Relaxed structures: Fm-3m LaS(100) on Pm-3m Pd3Sn(100)

1 cell of LaS(100) on 1 of Pd3Sn(100), with [01-1] along [010]; the film is strained by −3.7% and −3.7% in the plane and +1.1% along its normal. The learned potential PET-MAD placed the film on the substrate, for up to three pairs of terminations. DFT then relaxed up to 6 Å on each side of the interface, with the rest of the substrate held and the rest of the film rigid, and the same atoms of each slab alone.

The interface (4 La, 9 Pd, 4 S and 3 Sn atoms), relaxed in r2SCAN+rVV10:
20
Lattice="3.9931 0 0 0 3.9931 0 0 0 35.84" pbc="T T F"
Pd 1.997 1.998 6.93
Sn 3.992 0.001 6.963
Pd 1.997 0.002 8.892
Pd 3.992 1.998 8.891
Pd 1.994 1.996 10.881
Sn 3.992 3.992 10.916
Pd 0 1.994 12.885
Pd 1.997 3.991 12.885
Sn 0.004 3.988 14.822
Pd 2 1.992 14.901
Pd 0.004 1.991 16.854
Pd 2.001 3.988 16.854
La 0.039 3.955 19.12
S 2.037 1.958 20.047
S 0.048 3.946 22.775
La 2.045 1.95 22.9
S 2.045 1.95 25.81
La 0.049 3.945 25.814
La 2.046 1.951 28.652
S 0.05 3.948 28.928

The slab of Pm-3m Pd3Sn(100) alone (9 Pd and 3 Sn atoms), relaxed in r2SCAN+rVV10:
12
Lattice="3.9931 0 0 0 3.9931 0 0 0 23.04" pbc="T T F"
Sn 3.992 0.001 6.641
Pd 1.997 1.998 6.609
Pd 1.997 0.002 8.571
Pd 3.992 1.998 8.57
Pd 1.994 1.996 10.56
Sn 3.992 3.992 10.595
Pd 1.996 0 12.537
Pd 3.992 1.996 12.538
Pd 1.996 1.996 14.5
Sn 3.992 0 14.591
Pd 1.996 0 16.423
Pd 3.993 1.996 16.423

The strained slab of Fm-3m LaS(100) alone (4 La and 4 S atoms), relaxed in r2SCAN+rVV10:
8
Lattice="3.9931 0 0 0 3.9931 0 0 0 22.4" pbc="T T F"
S 2.06 1.936 6.635
La 0.063 3.933 6.948
La 2.06 1.934 9.747
S 0.064 3.93 9.763
S 2.061 1.932 12.666
La 0.065 3.928 12.67
La 2.061 1.934 15.508
S 0.065 3.931 15.784

The interface (4 La, 9 Pd, 4 S and 3 Sn atoms), relaxed in r2SCAN+rVV10:
20
Lattice="3.9931 0 0 0 3.9931 0 0 0 35.84" pbc="T T F"
Pd 1.996 0 6.869
Pd 0 1.994 6.868
Sn 3.992 0 8.714
Pd 1.997 1.996 8.79
Pd 1.995 0 10.748
Pd 0 1.997 10.748
Sn 3.992 0 12.685
Pd 1.996 1.996 12.758
Pd 3.992 1.996 14.746
Pd 1.996 3.993 14.74
Sn 3.992 3.992 16.654
Pd 1.995 1.996 16.799
La 1.994 0.003 19.434
S 3.991 2 20.172
S 1.994 0.003 22.813
La 3.99 1.999 23.015
La 1.994 0.002 25.901
S 3.989 2 25.897
La 3.99 2.001 28.739
S 1.994 0.006 29.015

The slab of Pm-3m Pd3Sn(100) alone (9 Pd and 3 Sn atoms), relaxed in r2SCAN+rVV10:
12
Lattice="3.9931 0 0 0 3.9931 0 0 0 23.04" pbc="T T F"
Pd 1.996 0 6.609
Pd 0 1.994 6.608
Sn 3.992 0 8.454
Pd 1.997 1.996 8.53
Pd 1.995 0 10.488
Pd 0 1.997 10.488
Sn 3.992 0 12.39
Pd 1.996 1.997 12.52
Pd 1.996 0 14.459
Pd 0 1.997 14.459
Sn 0 0.001 16.349
Pd 1.997 1.997 16.457
